Relaxed structures from a DFT study of dicobalt hexacarbonyl tert-butylacetylene adsorbed on bare Si(100), with buckled dimers (p(2×2))

They can include metastable forms and reference structures, such as a clean host or a free molecule. Learned potentials proposed many of the starting structures, and made any amorphous part.

A slab (H32Si112), relaxed in r2SCAN+rVV10 with the first 64 atoms held:
144
Lattice="15.3747 0 0 0 15.3747 0 0 0 26" pbc="T T F"
H 4.983 0.012 5.007
H 6.548 0.012 5.007
H 12.671 0.012 5.007
H 14.235 0.012 5.007
H 1.136 3.827 5
H 2.708 3.827 5
H 8.823 3.827 5
H 10.395 3.827 5
H 4.98 3.861 5
H 6.551 3.861 5
H 12.667 3.861 5
H 14.239 3.861 5
H 1.14 7.676 5.007
H 2.704 7.676 5.007
H 4.983 7.699 5.007
H 6.548 7.699 5.007
H 8.827 7.676 5.007
H 10.391 7.676 5.007
H 12.671 7.699 5.007
H 14.235 7.699 5.007
H 1.136 11.514 5
H 2.708 11.514 5
H 4.98 11.548 5
H 6.551 11.548 5
H 8.823 11.514 5
H 10.395 11.514 5
H 12.667 11.548 5
H 14.239 11.548 5
H 1.14 15.363 5.007
H 2.704 15.363 5.007
H 8.827 15.363 5.007
H 10.391 15.363 5.007
Si 0 0 5.929
Si 3.844 0 5.929
Si 7.687 0 5.929
Si 11.531 0 5.929
Si 0 3.844 5.929
Si 3.844 3.844 5.929
Si 7.687 3.844 5.929
Si 11.531 3.844 5.929
Si 0 7.687 5.929
Si 3.844 7.687 5.929
Si 7.687 7.687 5.929
Si 11.531 7.687 5.929
Si 0 11.531 5.929
Si 3.844 11.531 5.929
Si 7.687 11.531 5.929
Si 11.531 11.531 5.929
Si 0 1.922 7.287
Si 3.844 1.922 7.287
Si 7.687 1.922 7.287
Si 11.531 1.922 7.287
Si 0 5.766 7.287
Si 3.844 5.766 7.287
Si 7.687 5.766 7.287
Si 11.531 5.766 7.287
Si 0 9.609 7.287
Si 3.844 9.609 7.287
Si 7.687 9.609 7.287
Si 11.531 9.609 7.287
Si 0 13.453 7.287
Si 3.844 13.453 7.287
Si 7.687 13.453 7.287
Si 11.531 13.453 7.287
Si 5.766 1.935 8.646
Si 13.453 1.935 8.646
Si 1.922 1.99 8.642
Si 9.609 1.99 8.642
Si 5.765 5.698 8.642
Si 13.453 5.698 8.642
Si 1.922 5.753 8.646
Si 9.609 5.753 8.646
Si 5.766 9.623 8.646
Si 13.453 9.623 8.646
Si 1.922 9.677 8.642
Si 9.609 9.677 8.642
Si 1.922 13.44 8.646
Si 5.765 13.385 8.642
Si 9.609 13.44 8.646
Si 13.453 13.385 8.642
Si 1.922 0.035 9.9
Si 9.609 0.035 9.9
Si 1.922 7.722 9.9
Si 5.765 7.653 9.9
Si 9.609 7.722 9.9
Si 13.452 7.653 9.9
Si 5.765 15.34 9.9
Si 13.452 15.34 9.9
Si 5.766 3.813 10.102
Si 13.453 3.813 10.102
Si 1.922 3.875 10.102
Si 9.609 3.875 10.102
Si 5.766 11.5 10.102
Si 13.453 11.5 10.102
Si 1.922 11.563 10.102
Si 9.609 11.562 10.102
Si 0 0.001 11.226
Si 3.843 0 11.227
Si 7.687 0.001 11.227
Si 11.531 0 11.227
Si 0 7.688 11.226
Si 3.843 7.688 11.228
Si 7.687 7.688 11.227
Si 11.531 7.687 11.227
Si 0 3.845 11.511
Si 3.844 3.843 11.511
Si 7.688 3.845 11.511
Si 11.531 3.843 11.511
Si 0 11.532 11.511
Si 3.844 11.531 11.511
Si 7.688 11.532 11.511
Si 11.531 11.53 11.511
Si 0.106 1.816 12.762
Si 3.736 1.815 12.764
Si 7.794 1.816 12.762
Si 11.423 1.815 12.764
Si 3.95 5.872 12.763
Si 7.579 5.873 12.763
Si 11.637 5.872 12.763
Si 15.267 5.873 12.763
Si 0.107 9.503 12.762
Si 3.736 9.503 12.764
Si 7.794 9.503 12.762
Si 11.423 9.502 12.764
Si 3.95 13.559 12.763
Si 7.579 13.561 12.763
Si 11.638 13.559 12.763
Si 15.267 13.561 12.763
Si 5.765 0.93 13.497
Si 13.452 0.93 13.496
Si 1.921 6.758 13.497
Si 9.609 6.757 13.497
Si 5.765 8.618 13.496
Si 13.452 8.617 13.496
Si 1.921 14.446 13.496
Si 9.609 14.445 13.497
Si 1.921 1.295 14.222
Si 9.608 1.294 14.222
Si 5.764 6.394 14.222
Si 13.451 6.393 14.222
Si 1.921 8.982 14.222
Si 9.608 8.981 14.222
Si 5.764 14.081 14.222
Si 13.452 14.081 14.222

A slab (C12Co2H42O6Si112), relaxed in r2SCAN+rVV10 with the first 64 atoms held:
174
Lattice="15.3747 0 0 0 15.3747 0 0 0 33" pbc="T T F"
H 4.983 0.012 5.007
H 6.548 0.012 5.007
H 12.671 0.012 5.007
H 14.235 0.012 5.007
H 1.136 3.827 5
H 2.708 3.827 5
H 8.823 3.827 5
H 10.395 3.827 5
H 4.98 3.861 5
H 6.551 3.861 5
H 12.667 3.861 5
H 14.239 3.861 5
H 1.14 7.676 5.007
H 2.704 7.676 5.007
H 4.983 7.699 5.007
H 6.548 7.699 5.007
H 8.827 7.676 5.007
H 10.391 7.676 5.007
H 12.671 7.699 5.007
H 14.235 7.699 5.007
H 1.136 11.514 5
H 2.708 11.514 5
H 4.98 11.548 5
H 6.551 11.548 5
H 8.823 11.514 5
H 10.395 11.514 5
H 12.667 11.548 5
H 14.239 11.548 5
H 1.14 15.363 5.007
H 2.704 15.363 5.007
H 8.827 15.363 5.007
H 10.391 15.363 5.007
Si 0 0 5.929
Si 3.844 0 5.929
Si 7.687 0 5.929
Si 11.531 0 5.929
Si 0 3.844 5.929
Si 3.844 3.844 5.929
Si 7.687 3.844 5.929
Si 11.531 3.844 5.929
Si 0 7.687 5.929
Si 3.844 7.687 5.929
Si 7.687 7.687 5.929
Si 11.531 7.687 5.929
Si 0 11.531 5.929
Si 3.844 11.531 5.929
Si 7.687 11.531 5.929
Si 11.531 11.531 5.929
Si 0 1.922 7.287
Si 3.844 1.922 7.287
Si 7.687 1.922 7.287
Si 11.531 1.922 7.287
Si 0 5.766 7.287
Si 3.844 5.766 7.287
Si 7.687 5.766 7.287
Si 11.531 5.766 7.287
Si 0 9.609 7.287
Si 3.844 9.609 7.287
Si 7.687 9.609 7.287
Si 11.531 9.609 7.287
Si 0 13.453 7.287
Si 3.844 13.453 7.287
Si 7.687 13.453 7.287
Si 11.531 13.453 7.287
Si 13.452 1.933 8.647
Si 1.922 1.995 8.635
Si 9.609 1.982 8.644
Si 5.762 5.707 8.637
Si 13.454 5.705 8.638
Si 1.922 5.752 8.645
Si 9.609 5.755 8.646
Si 5.768 9.63 8.649
Si 13.453 9.625 8.645
Si 1.922 9.669 8.636
Si 9.609 9.679 8.644
Si 1.923 13.436 8.64
Si 9.61 13.434 8.647
Si 13.449 13.393 8.649
Si 5.767 1.928 8.651
Si 5.768 13.393 8.651
Si 1.927 0.037 9.88
Si 9.612 0.026 9.905
Si 1.922 7.72 9.902
Si 5.767 7.658 9.901
Si 9.61 7.724 9.903
Si 13.453 7.656 9.901
Si 5.784 15.341 9.929
Si 13.437 15.347 9.921
Si 5.748 3.82 10.086
Si 13.458 3.819 10.088
Si 1.918 3.876 10.101
Si 9.608 3.872 10.095
Si 5.778 11.506 10.112
Si 13.449 11.5 10.101
Si 1.925 11.551 10.087
Si 9.611 11.559 10.112
Si 0.012 -0.001 11.208
Si 3.836 0.005 11.223
Si -0.001 7.682 11.229
Si 3.845 7.685 11.227
Si 7.687 7.692 11.23
Si 11.533 7.689 11.23
Si 7.714 15.337 11.257
Si 11.513 15.344 11.253
Si 3.836 3.842 11.512
Si 15.371 3.842 11.507
Si 7.669 3.875 11.479
Si 11.54 3.863 11.491
Si 0.008 11.515 11.491
Si 3.84 11.517 11.496
Si 7.696 11.546 11.537
Si 11.536 11.537 11.52
Si 0.116 1.807 12.747
Si 7.683 1.85 12.708
Si 11.484 1.842 12.739
Si 3.927 13.545 12.734
Si 15.296 13.544 12.724
Si 3.69 1.816 12.77
Si 3.948 5.871 12.763
Si 7.572 5.878 12.763
Si 11.642 5.874 12.762
Si 15.263 5.867 12.767
Si 0.107 9.498 12.762
Si 3.737 9.498 12.763
Si 7.797 9.505 12.77
Si 11.424 9.504 12.766
Si 7.654 13.569 12.816
Si 11.589 13.558 12.783
Si 5.696 0.892 13.475
Si 13.489 0.871 13.451
Si 9.608 6.739 13.499
Si 1.918 6.754 13.497
Si 5.768 8.618 13.499
Si 13.451 8.616 13.499
Si 1.922 14.441 13.491
Si 9.56 1.158 13.932
Si 9.637 14.174 13.999
Si 1.896 1.292 14.248
Si 5.761 6.392 14.227
Si 13.451 6.39 14.23
Si 1.921 8.977 14.221
Si 9.611 8.963 14.224
Si 13.486 14.026 14.173
Si 5.743 14.053 14.152
H 11.574 0.071 15.237
H 8.404 12.037 15.277
H 10.882 11.857 15.661
O 9.801 3.887 15.771
C 9.676 2.755 15.949
C 9.916 14.289 15.932
O 13.632 2.371 16.148
C 10.939 15.239 16.099
Co 9.399 1.073 16.311
C 8.256 12.421 16.292
H 7.404 13.104 16.28
C 7.651 0.981 16.483
C 12.774 1.798 16.641
O 6.523 1.034 16.669
C 10.687 12.111 16.708
C 9.514 13.106 16.826
H 8.002 11.568 16.924
H 11.605 12.516 17.133
H 10.434 11.184 17.228
Co 11.516 0.958 17.625
C 9.593 1.039 18.189
C 9.248 13.422 18.298
H 8.36 14.046 18.407
C 12.203 14.927 18.421
H 9.062 12.484 18.826
H 10.079 13.913 18.795
C 11.759 2.133 18.942
O 12.76 14.064 18.919
O 9.037 1.162 19.202
O 11.922 2.865 19.798

A slab (C12Co2H42O6Si112), relaxed in r2SCAN+rVV10 with the first 64 atoms held:
174
Lattice="15.3747 0 0 0 15.3747 0 0 0 33" pbc="T T F"
H 4.983 0.012 5.007
H 6.548 0.012 5.007
H 12.671 0.012 5.007
H 14.235 0.012 5.007
H 1.136 3.827 5
H 2.708 3.827 5
H 8.823 3.827 5
H 10.395 3.827 5
H 4.98 3.861 5
H 6.551 3.861 5
H 12.667 3.861 5
H 14.239 3.861 5
H 1.14 7.676 5.007
H 2.704 7.676 5.007
H 4.983 7.699 5.007
H 6.548 7.699 5.007
H 8.827 7.676 5.007
H 10.391 7.676 5.007
H 12.671 7.699 5.007
H 14.235 7.699 5.007
H 1.136 11.514 5
H 2.708 11.514 5
H 4.98 11.548 5
H 6.551 11.548 5
H 8.823 11.514 5
H 10.395 11.514 5
H 12.667 11.548 5
H 14.239 11.548 5
H 1.14 15.363 5.007
H 2.704 15.363 5.007
H 8.827 15.363 5.007
H 10.391 15.363 5.007
Si 0 0 5.929
Si 3.844 0 5.929
Si 7.687 0 5.929
Si 11.531 0 5.929
Si 0 3.844 5.929
Si 3.844 3.844 5.929
Si 7.687 3.844 5.929
Si 11.531 3.844 5.929
Si 0 7.687 5.929
Si 3.844 7.687 5.929
Si 7.687 7.687 5.929
Si 11.531 7.687 5.929
Si 0 11.531 5.929
Si 3.844 11.531 5.929
Si 7.687 11.531 5.929
Si 11.531 11.531 5.929
Si 0 1.922 7.287
Si 3.844 1.922 7.287
Si 7.687 1.922 7.287
Si 11.531 1.922 7.287
Si 0 5.766 7.287
Si 3.844 5.766 7.287
Si 7.687 5.766 7.287
Si 11.531 5.766 7.287
Si 0 9.609 7.287
Si 3.844 9.609 7.287
Si 7.687 9.609 7.287
Si 11.531 9.609 7.287
Si 0 13.453 7.287
Si 3.844 13.453 7.287
Si 7.687 13.453 7.287
Si 11.531 13.453 7.287
Si 5.765 1.935 8.644
Si 13.454 1.933 8.646
Si 1.921 1.985 8.645
Si 9.61 1.982 8.639
Si 1.922 5.748 8.649
Si 5.762 5.708 8.636
Si 13.455 5.704 8.638
Si 9.61 5.755 8.645
Si 5.768 9.63 8.649
Si 13.452 9.628 8.647
Si 1.922 9.673 8.64
Si 9.608 9.673 8.643
Si 1.923 13.441 8.649
Si 5.766 13.389 8.646
Si 9.609 13.425 8.638
Si 13.45 13.394 8.65
Si 1.917 0.033 9.911
Si 9.617 0.018 9.882
Si 1.922 7.719 9.902
Si 5.767 7.658 9.901
Si 9.61 7.721 9.907
Si 13.453 7.656 9.899
Si 5.767 15.345 9.908
Si 13.446 15.349 9.919
Si 5.75 3.822 10.084
Si 13.465 3.819 10.088
Si 1.917 3.869 10.107
Si 9.612 3.872 10.091
Si 5.774 11.507 10.113
Si 13.448 11.505 10.107
Si 1.922 11.556 10.097
Si 9.61 11.553 10.104
Si -0.001 0 11.242
Si -0.002 7.683 11.229
Si 3.846 7.684 11.227
Si 7.686 7.692 11.234
Si 11.534 7.689 11.232
Si 7.705 15.339 11.203
Si 3.845 15.372 11.238
Si 11.511 15.352 11.226
Si 3.842 3.841 11.513
Si 15.372 3.833 11.521
Si 7.673 3.868 11.472
Si 11.544 3.859 11.486
Si 0.003 11.527 11.504
Si 3.842 11.523 11.507
Si 7.699 11.538 11.53
Si 11.524 11.538 11.519
Si 7.716 1.823 12.668
Si 11.528 1.818 12.699
Si 0.094 1.794 12.767
Si 3.72 1.818 12.781
Si 3.951 5.87 12.763
Si 7.573 5.87 12.762
Si 11.649 5.869 12.761
Si 15.265 5.866 12.764
Si 0.106 9.5 12.762
Si 3.74 9.498 12.764
Si 7.797 9.505 12.778
Si 11.426 9.505 12.769
Si 3.937 13.548 12.759
Si 15.26 13.544 12.761
Si 7.631 13.587 12.765
Si 11.623 13.575 12.758
Si 5.733 0.887 13.472
Si 9.612 6.74 13.488
Si 1.92 6.753 13.495
Si 5.769 8.616 13.507
Si 13.454 8.617 13.505
Si 1.908 14.431 13.499
Si 13.482 0.969 13.704
Si 9.613 1.22 13.946
Si 9.638 14.227 13.883
Si 1.908 1.28 14.222
Si 5.763 6.385 14.231
Si 13.455 6.387 14.232
Si 1.922 8.975 14.219
Si 9.614 8.955 14.22
Si 5.775 14.046 14.183
Si 13.442 14.019 14.217
O 13.368 1.718 15.548
H 8.892 2.914 15.59
C 9.301 1.902 15.656
C 9.472 13.405 15.723
O 9.175 12.269 15.835
C 12.315 1.666 16.101
H 6.329 0.722 16.38
H 6.934 3.122 16.403
C 8.959 1.159 16.809
Co 9.947 14.823 16.812
Co 10.872 1.791 17.002
C 11.51 14.065 17.248
C 10.806 3.522 17.325
C 6.598 0.685 17.436
C 7.345 3.033 17.411
H 8.154 3.756 17.526
O 10.797 4.652 17.488
C 7.802 1.596 17.722
O 12.428 13.601 17.74
H 6.787 15.016 17.685
H 5.736 1.023 18.017
H 6.556 3.311 18.111
C 9.041 14.086 18.085
C 11.206 1.222 18.644
O 8.533 13.479 18.91
C 8.15 1.542 19.211
H 8.565 0.584 19.518
H 8.871 2.32 19.47
O 11.492 0.887 19.698
H 7.248 1.711 19.803

A slab (C12Co2H42O6Si112), relaxed in r2SCAN+rVV10 with the first 64 atoms held:
174
Lattice="15.3747 0 0 0 15.3747 0 0 0 33" pbc="T T F"
H 4.983 0.012 5.007
H 6.548 0.012 5.007
H 12.671 0.012 5.007
H 14.235 0.012 5.007
H 1.136 3.827 5
H 2.708 3.827 5
H 8.823 3.827 5
H 10.395 3.827 5
H 4.98 3.861 5
H 6.551 3.861 5
H 12.667 3.861 5
H 14.239 3.861 5
H 1.14 7.676 5.007
H 2.704 7.676 5.007
H 4.983 7.699 5.007
H 6.548 7.699 5.007
H 8.827 7.676 5.007
H 10.391 7.676 5.007
H 12.671 7.699 5.007
H 14.235 7.699 5.007
H 1.136 11.514 5
H 2.708 11.514 5
H 4.98 11.548 5
H 6.551 11.548 5
H 8.823 11.514 5
H 10.395 11.514 5
H 12.667 11.548 5
H 14.239 11.548 5
H 1.14 15.363 5.007
H 2.704 15.363 5.007
H 8.827 15.363 5.007
H 10.391 15.363 5.007
Si 0 0 5.929
Si 3.844 0 5.929
Si 7.687 0 5.929
Si 11.531 0 5.929
Si 0 3.844 5.929
Si 3.844 3.844 5.929
Si 7.687 3.844 5.929
Si 11.531 3.844 5.929
Si 0 7.687 5.929
Si 3.844 7.687 5.929
Si 7.687 7.687 5.929
Si 11.531 7.687 5.929
Si 0 11.531 5.929
Si 3.844 11.531 5.929
Si 7.687 11.531 5.929
Si 11.531 11.531 5.929
Si 0 1.922 7.287
Si 3.844 1.922 7.287
Si 7.687 1.922 7.287
Si 11.531 1.922 7.287
Si 0 5.766 7.287
Si 3.844 5.766 7.287
Si 7.687 5.766 7.287
Si 11.531 5.766 7.287
Si 0 9.609 7.287
Si 3.844 9.609 7.287
Si 7.687 9.609 7.287
Si 11.531 9.609 7.287
Si 0 13.453 7.287
Si 3.844 13.453 7.287
Si 7.687 13.453 7.287
Si 11.531 13.453 7.287
Si 5.764 1.943 8.649
Si 1.919 1.967 8.63
Si 9.611 1.975 8.632
Si 1.924 5.747 8.642
Si 9.61 5.735 8.632
Si 5.765 9.63 8.649
Si 9.611 9.666 8.642
Si 5.761 13.396 8.638
Si 9.615 13.438 8.641
Si 13.455 13.393 8.639
Si 13.451 1.944 8.652
Si 5.767 5.721 8.653
Si 13.449 5.725 8.654
Si 13.451 9.631 8.65
Si 1.923 9.659 8.654
Si 1.922 13.419 8.652
Si 1.921 0.019 9.898
Si 9.612 0.03 9.899
Si 1.935 7.698 9.923
Si 5.784 7.674 9.93
Si 9.613 7.694 9.88
Si 13.432 7.677 9.934
Si 5.767 15.348 9.904
Si 13.453 15.346 9.903
Si 5.766 3.829 10.103
Si 13.437 3.835 10.105
Si 1.908 3.853 10.068
Si 9.611 3.854 10.077
Si 1.922 11.542 10.123
Si 5.756 11.518 10.093
Si 13.463 11.517 10.099
Si 9.632 11.563 10.09
Si 7.691 0.014 11.228
Si 11.531 0.008 11.231
Si 0 7.747 11.237
Si 7.726 7.707 11.222
Si 0.002 15.373 11.227
Si 3.842 15.367 11.227
Si 3.859 7.718 11.255
Si 11.492 7.727 11.251
Si 3.813 3.8 11.476
Si 7.704 3.831 11.492
Si 15.373 3.823 11.49
Si 11.511 3.851 11.513
Si 3.849 11.521 11.533
Si 11.549 11.533 11.509
Si 15.371 11.514 11.532
Si 7.698 11.582 11.457
Si 3.774 5.822 12.72
Si 7.721 5.869 12.705
Si 15.329 5.855 12.739
Si 7.755 9.57 12.67
Si 0.109 1.811 12.763
Si 3.724 1.801 12.764
Si 7.8 1.823 12.767
Si 11.414 1.824 12.767
Si 11.399 5.884 12.766
Si 3.774 9.49 12.807
Si 11.569 9.517 12.776
Si 15.369 9.489 12.807
Si 3.953 13.558 12.768
Si 7.585 13.574 12.755
Si 11.645 13.562 12.76
Si 15.269 13.557 12.763
Si 5.767 0.943 13.495
Si 13.446 0.945 13.497
Si 1.872 6.901 13.518
Si 13.378 6.879 13.492
Si 1.921 14.443 13.501
Si 9.617 14.446 13.496
Si 5.737 6.577 13.708
Si 5.854 8.928 13.843
Si 9.606 8.928 13.962
Si 9.522 6.583 14.069
Si 1.916 1.294 14.234
Si 9.608 1.296 14.232
Si 1.894 9.091 14.211
Si 13.452 9.074 14.165
Si 5.771 14.094 14.218
Si 13.456 14.096 14.217
O 5.903 6.758 15.434
C 6.498 7.968 15.433
O 7.575 4.292 15.745
C 9.57 9.276 15.78
C 8.315 5.133 15.989
H 9.712 10.332 16.008
O 12.173 5.398 16.065
C 11.115 5.827 16.188
Co 9.48 6.373 16.459
Co 7.878 8.408 16.622
C 9.826 8.377 16.852
C 7.318 10.021 16.89
H 11.662 10.501 17.034
O 6.965 11.105 17.015
H 12.512 8.076 17.185
C 11.061 10.325 17.928
H 10.184 10.977 17.903
C 9.432 5.809 18.142
C 7.25 7.685 18.096
C 11.979 8.045 18.137
C 10.667 8.843 18.067
H 11.808 7.004 18.411
H 11.656 10.615 18.796
H 12.628 8.483 18.9
O 6.746 7.225 19.017
O 9.422 5.253 19.138
C 9.929 8.706 19.402
H 9.066 9.372 19.437
H 9.58 7.695 19.595
H 10.604 8.977 20.217

A slab (C12Co2H42O6Si112), relaxed in r2SCAN+rVV10 with the first 64 atoms held:
174
Lattice="15.3747 0 0 0 15.3747 0 0 0 33" pbc="T T F"
H 4.983 0.012 5.007
H 6.548 0.012 5.007
H 12.671 0.012 5.007
H 14.235 0.012 5.007
H 1.136 3.827 5
H 2.708 3.827 5
H 8.823 3.827 5
H 10.395 3.827 5
H 4.98 3.861 5
H 6.551 3.861 5
H 12.667 3.861 5
H 14.239 3.861 5
H 1.14 7.676 5.007
H 2.704 7.676 5.007
H 4.983 7.699 5.007
H 6.548 7.699 5.007
H 8.827 7.676 5.007
H 10.391 7.676 5.007
H 12.671 7.699 5.007
H 14.235 7.699 5.007
H 1.136 11.514 5
H 2.708 11.514 5
H 4.98 11.548 5
H 6.551 11.548 5
H 8.823 11.514 5
H 10.395 11.514 5
H 12.667 11.548 5
H 14.239 11.548 5
H 1.14 15.363 5.007
H 2.704 15.363 5.007
H 8.827 15.363 5.007
H 10.391 15.363 5.007
Si 0 0 5.929
Si 3.844 0 5.929
Si 7.687 0 5.929
Si 11.531 0 5.929
Si 0 3.844 5.929
Si 3.844 3.844 5.929
Si 7.687 3.844 5.929
Si 11.531 3.844 5.929
Si 0 7.687 5.929
Si 3.844 7.687 5.929
Si 7.687 7.687 5.929
Si 11.531 7.687 5.929
Si 0 11.531 5.929
Si 3.844 11.531 5.929
Si 7.687 11.531 5.929
Si 11.531 11.531 5.929
Si 0 1.922 7.287
Si 3.844 1.922 7.287
Si 7.687 1.922 7.287
Si 11.531 1.922 7.287
Si 0 5.766 7.287
Si 3.844 5.766 7.287
Si 7.687 5.766 7.287
Si 11.531 5.766 7.287
Si 0 9.609 7.287
Si 3.844 9.609 7.287
Si 7.687 9.609 7.287
Si 11.531 9.609 7.287
Si 0 13.453 7.287
Si 3.844 13.453 7.287
Si 7.687 13.453 7.287
Si 11.531 13.453 7.287
Si 5.764 1.945 8.644
Si 13.453 1.937 8.642
Si 9.608 1.984 8.65
Si 5.767 5.7 8.644
Si 9.607 5.745 8.65
Si 13.452 5.706 8.636
Si 1.921 5.751 8.643
Si 5.764 9.621 8.646
Si 13.454 9.622 8.646
Si 1.921 9.673 8.641
Si 9.614 9.668 8.633
Si 1.921 13.438 8.645
Si 5.766 13.395 8.643
Si 13.453 13.38 8.636
Si 1.925 1.978 8.651
Si 9.607 13.451 8.653
Si 1.932 0.019 9.919
Si 9.587 0.04 9.934
Si 1.922 7.719 9.9
Si 5.765 7.654 9.905
Si 9.609 7.718 9.899
Si 13.454 7.655 9.903
Si 13.449 15.335 9.884
Si 5.763 15.353 9.898
Si 5.768 3.82 10.11
Si 13.449 3.823 10.088
Si 1.923 3.876 10.098
Si 9.595 3.868 10.114
Si 5.762 11.504 10.095
Si 13.461 11.499 10.101
Si 1.919 11.559 10.096
Si 9.628 11.553 10.079
Si 3.861 0.021 11.242
Si 0.002 7.693 11.229
Si 3.841 7.686 11.231
Si 7.69 7.687 11.231
Si 11.529 7.69 11.226
Si 11.537 15.368 11.225
Si 15.364 15.371 11.217
Si 7.654 0.058 11.256
Si 7.679 3.834 11.543
Si 3.841 3.85 11.509
Si 11.533 3.86 11.498
Si 15.365 3.863 11.491
Si 0.005 11.536 11.516
Si 3.837 11.523 11.505
Si 7.707 11.499 11.465
Si 11.541 11.528 11.505
Si 0.073 1.833 12.724
Si 3.761 1.82 12.742
Si 11.456 1.83 12.737
Si 7.668 13.528 12.673
Si 7.692 1.819 12.838
Si 3.952 5.872 12.771
Si 7.58 5.876 12.77
Si 11.637 5.879 12.765
Si 15.269 5.879 12.763
Si 0.114 9.507 12.768
Si 3.733 9.501 12.761
Si 7.807 9.504 12.762
Si 11.428 9.504 12.762
Si 3.886 13.549 12.761
Si 11.684 13.549 12.764
Si 15.261 13.567 12.77
Si 9.664 14.444 13.444
Si 13.454 0.928 13.499
Si 1.925 6.758 13.505
Si 9.608 6.761 13.504
Si 5.771 8.632 13.489
Si 13.458 8.621 13.496
Si 1.885 14.515 13.484
Si 5.673 1.208 13.976
Si 5.816 14.232 13.952
Si 9.632 1.274 14.121
Si 1.898 1.367 14.145
Si 5.767 6.416 14.221
Si 13.454 6.398 14.222
Si 1.926 8.987 14.233
Si 9.617 8.99 14.23
Si 13.466 14.077 14.253
H 4.983 11.73 14.889
H 7.426 11.868 15.258
H 7.675 0.168 15.352
C 6.125 14.106 15.844
C 4.772 11.966 15.938
H 3.819 12.496 15.987
C 4.893 2.339 16.15
O 4.578 3.445 16.12
C 7.004 15.177 16.132
Co 5.244 0.635 16.346
C 7.218 11.967 16.328
H 4.652 11.016 16.463
C 3.68 15.227 16.539
O 8.302 3.332 16.593
C 5.919 12.764 16.571
H 7.116 10.96 16.74
H 8.079 12.444 16.797
O 2.723 14.667 16.828
C 7.985 2.295 16.944
Co 7.292 0.826 17.788
C 5.649 12.848 18.074
C 8.343 14.878 18.228
C 5.42 0.533 18.257
H 4.679 13.298 18.281
H 5.637 11.836 18.483
O 9.1 14.065 18.505
H 6.411 13.408 18.611
O 4.77 0.473 19.218
C 7.392 1.688 19.333
O 7.469 2.21 20.342

A slab (H32Si112), relaxed in r2SCAN+rVV10 with the first 64 atoms held:
144
Lattice="15.3747 0 0 0 15.3747 0 0 0 26" pbc="T T F"
H 4.983 0.012 5.007
H 6.548 0.012 5.007
H 12.671 0.012 5.007
H 14.235 0.012 5.007
H 1.136 3.827 5
H 2.708 3.827 5
H 8.823 3.827 5
H 10.395 3.827 5
H 4.98 3.861 5
H 6.551 3.861 5
H 12.667 3.861 5
H 14.239 3.861 5
H 1.14 7.676 5.007
H 2.704 7.676 5.007
H 4.983 7.699 5.007
H 6.548 7.699 5.007
H 8.827 7.676 5.007
H 10.391 7.676 5.007
H 12.671 7.699 5.007
H 14.235 7.699 5.007
H 1.136 11.514 5
H 2.708 11.514 5
H 4.98 11.548 5
H 6.551 11.548 5
H 8.823 11.514 5
H 10.395 11.514 5
H 12.667 11.548 5
H 14.239 11.548 5
H 1.14 15.363 5.007
H 2.704 15.363 5.007
H 8.827 15.363 5.007
H 10.391 15.363 5.007
Si 0 0 5.929
Si 3.844 0 5.929
Si 7.687 0 5.929
Si 11.531 0 5.929
Si 0 3.844 5.929
Si 3.844 3.844 5.929
Si 7.687 3.844 5.929
Si 11.531 3.844 5.929
Si 0 7.687 5.929
Si 3.844 7.687 5.929
Si 7.687 7.687 5.929
Si 11.531 7.687 5.929
Si 0 11.531 5.929
Si 3.844 11.531 5.929
Si 7.687 11.531 5.929
Si 11.531 11.531 5.929
Si 0 1.922 7.287
Si 3.844 1.922 7.287
Si 7.687 1.922 7.287
Si 11.531 1.922 7.287
Si 0 5.766 7.287
Si 3.844 5.766 7.287
Si 7.687 5.766 7.287
Si 11.531 5.766 7.287
Si 0 9.609 7.287
Si 3.844 9.609 7.287
Si 7.687 9.609 7.287
Si 11.531 9.609 7.287
Si 0 13.453 7.287
Si 3.844 13.453 7.287
Si 7.687 13.453 7.287
Si 11.531 13.453 7.287
Si 1.922 1.972 8.633
Si 9.609 1.972 8.637
Si 1.922 5.744 8.637
Si 5.769 5.722 8.649
Si 9.609 5.727 8.636
Si 13.449 5.722 8.649
Si 5.765 9.643 8.639
Si 13.453 9.643 8.638
Si 1.922 9.663 8.649
Si 5.765 13.398 8.637
Si 13.454 13.398 8.637
Si 5.767 1.947 8.652
Si 13.451 1.947 8.652
Si 9.609 9.646 8.656
Si 1.922 13.421 8.652
Si 9.609 13.421 8.652
Si 1.922 0.023 9.897
Si 9.609 0.021 9.9
Si 1.922 7.697 9.906
Si 5.773 7.688 9.903
Si 9.61 7.67 9.908
Si 13.445 7.688 9.903
Si 5.765 15.349 9.902
Si 13.453 15.349 9.902
Si 5.776 3.836 10.108
Si 13.443 3.836 10.107
Si 1.922 3.86 10.076
Si 9.609 3.852 10.092
Si 1.922 11.544 10.122
Si 5.759 11.522 10.095
Si 9.609 11.536 10.115
Si 13.46 11.522 10.094
Si 0.002 0.001 11.226
Si 3.841 0.001 11.227
Si 7.688 0.002 11.228
Si 11.53 0.002 11.228
Si 3.85 7.749 11.223
Si 7.69 7.69 11.238
Si 11.528 7.691 11.24
Si 15.369 7.749 11.223
Si 0.009 3.826 11.487
Si 3.835 3.826 11.487
Si 7.699 3.849 11.518
Si 11.519 3.849 11.518
Si 3.853 11.519 11.525
Si 7.676 11.536 11.507
Si 11.543 11.536 11.507
Si 15.366 11.519 11.525
Si 3.85 5.862 12.722
Si 15.367 5.863 12.722
Si 0.114 1.814 12.763
Si 3.73 1.814 12.763
Si 7.802 1.818 12.763
Si 11.416 1.818 12.764
Si 7.811 5.875 12.781
Si 11.407 5.875 12.782
Si 3.861 9.492 12.788
Si 7.582 9.515 12.765
Si 11.639 9.516 12.766
Si 15.36 9.492 12.788
Si 3.951 13.558 12.76
Si 7.575 13.562 12.763
Si 11.644 13.561 12.763
Si 15.268 13.558 12.76
Si 5.767 0.943 13.493
Si 13.451 0.943 13.493
Si 5.818 6.837 13.495
Si 13.4 6.838 13.495
Si 1.921 6.929 13.48
Si 9.611 8.639 13.499
Si 1.922 14.442 13.496
Si 9.61 14.435 13.496
Si 1.923 9.115 14.132
Si 1.921 1.295 14.231
Si 9.609 1.284 14.226
Si 9.609 6.416 14.238
Si 5.743 9.039 14.193
Si 13.478 9.04 14.194
Si 5.762 14.097 14.217
Si 13.458 14.097 14.217
